Relaxed structures from a DFT study of an O vacancy holding one H in amorphous In-Ga-Zn oxide (In:Ga:Zn = 3:1:1)

They can include metastable forms and reference structures, such as a clean host or a free molecule. Learned potentials proposed many of the starting structures, and made any amorphous part.

A periodic cell (Ga14HIn42O97Zn14, charge +1), relaxed in HSE06:
168
Lattice="13.0672 0 0 0 13.0672 0 0 0 13.0672" pbc="T T T"
O 4.219 11.163 0.001
O 3.496 5.408 0.101
Ga 5.39 2.018 0.198
Ga 0.045 8.66 0.328
O 0.141 10.436 0.319
Ga 12.531 3.66 0.54
O 6.607 9.457 0.483
O 6.866 2.917 0.813
O 1.21 3.03 0.928
O 12.062 1.676 0.985
O 6.519 6.46 0.955
In 2.499 7.24 1.083
O 9.194 1.144 1.17
H 0.364 5.647 1.31
In 7.893 8.058 1.346
In 4.698 9.563 1.295
O 2.375 0.245 1.414
O 9.075 4.385 1.429
Zn 4.19 12.442 1.362
O 5.466 0.764 1.532
In 9.686 11.108 1.514
In 0.296 12.162 1.478
In 2.765 4.181 1.675
In 7.088 4.723 1.792
O 0.612 8.141 1.942
Ga 10.77 0.99 2.109
O 11.295 12.276 2.107
In 7.411 0.836 2.161
O 11.733 4.095 2.225
O 9.51 9.183 2.225
O 7.936 11.801 2.447
O 3.186 8.723 2.508
Ga 10.101 4.997 2.785
O 2.496 5.972 2.768
O 4.94 11.16 2.785
O 8.508 6.627 2.935
In 0.205 6.295 3.024
O 3.615 2.972 3.091
O 6.662 8.775 3.075
In 2.615 1.213 3.227
Zn 1.311 9.476 3.208
Ga 6.734 10.595 3.169
O 0.979 11.333 3.222
O 6.302 4.566 3.657
O 11.142 6.382 3.723
O 10.786 1.712 3.765
In 12.525 2.85 3.881
In 9.772 8.063 3.993
O 0.762 1.273 4.067
O 7.562 1.469 4.07
In 6.83 6.803 4.29
O 9.495 4.339 4.428
O 0.329 4.671 4.435
In 3.063 7.686 4.438
O 0.932 7.83 4.46
Zn 4.646 3.46 4.621
Zn 0.377 12.418 4.665
O 3.462 0.208 4.806
O 4.889 6.973 4.899
In 4.313 11.344 4.852
In 7.622 3.493 4.974
O 6.508 11.117 4.966
O 11.156 9.164 5.08
Zn 7.351 12.964 5.148
O 3.125 9.692 5.194
O 8.154 7.971 5.55
In 11.115 5.116 5.551
O 11.783 12.647 5.571
In 10.37 1.256 5.784
O 9.164 12.577 5.833
Zn 12.706 8.188 5.92
In 10.542 10.95 5.889
O 5.872 2.784 5.959
O 11.695 3.106 5.991
O 3.35 4.152 5.977
In 1.389 5.133 6.142
O 6.905 5.472 6.066
Zn 7.234 9.599 6.209
O 1.189 11.89 6.47
In 4.728 5.884 6.642
O 12.581 6.229 6.593
O 2.646 6.727 6.585
O 8.49 2.422 6.69
In 2.602 0.402 6.752
O 6.705 0.049 7.043
O 3.811 11.745 7.014
In 2.377 10.174 7.07
O 8.849 10.249 7.165
Ga 6.658 1.88 7.317
O 9.915 5.483 7.309
O 0.716 8.962 7.437
In 7.916 6.515 7.481
O 5.985 9.983 7.618
Zn 8.424 12.137 7.634
In 12.562 12.677 7.629
Zn 9.467 3.679 7.736
O 11.119 1.196 7.841
Zn 12.564 2.686 7.754
Ga 3.269 3.564 7.805
O 11.323 11.042 7.804
O 0.907 1.185 7.927
O 3.672 1.772 7.938
Zn 5.507 11.827 7.93
O 1.442 3.981 7.961
O 5.646 7.18 8.159
Zn 1.818 7.399 8.244
O 11.153 8.256 8.206
O 4.56 4.732 8.377
In 11.656 6.224 8.514
Ga 9.573 9.184 8.493
O 3.193 8.835 8.609
Ga 5.074 8.857 8.696
In 12.489 9.756 8.861
O 8.496 7.785 8.965
O 6.341 2.088 9.125
O 11.993 4.03 9.215
O 7.321 5.284 9.225
Zn 9.949 1.181 9.416
O 8.607 12.803 9.379
O 9.478 3.089 9.515
O 0.554 6.486 9.502
O 0.342 11.859 9.497
Ga 5.47 5.894 9.616
O 5.178 12.553 9.688
Zn 1.2 0.58 9.802
In 4.279 1.522 9.92
In 0.851 3.959 10.126
O 9.774 10.079 10.093
In 7.389 3.492 10.349
O 2.917 3.374 10.38
O 5.1 9.61 10.445
O 10.761 6.086 10.469
O 3.914 6.541 10.603
In 6.981 0.248 10.658
Ga 10.551 4.179 10.652
In 8.496 6.568 10.766
O 10.669 0.075 10.877
O 12.482 9.348 10.855
O 2.362 10.314 10.939
Ga 9.425 11.723 10.936
O 2.793 0.35 10.955
O 0.501 1.993 11.013
O 6.521 7.301 10.956
In 3.093 8.414 11.023
In 4.021 11.525 11.083
O 5.563 4.569 11.246
In 12.784 6.644 11.441
In 0.536 11.089 11.443
O 7.613 11.454 11.438
O 8.07 1.846 11.476
In 6.949 9.439 11.524
O 8.777 4.63 11.573
O 5.394 1.21 11.653
Ga 3.792 4.224 11.727
In 10.537 9.103 11.812
In 11.887 1.148 12.037
O 0.112 4.704 12.012
O 11.003 3.158 12.192
O 8.705 8.171 12.222
O 1.369 7.733 12.346
In 5.268 6.55 12.422
O 10.135 10.973 12.606
O 0.432 12.902 12.571
In 1.965 1.454 12.681
O 11.65 7.701 12.863
In 8.974 2.905 13.013
O 4.014 8.147 12.965
O 3.723 2.803 13.063
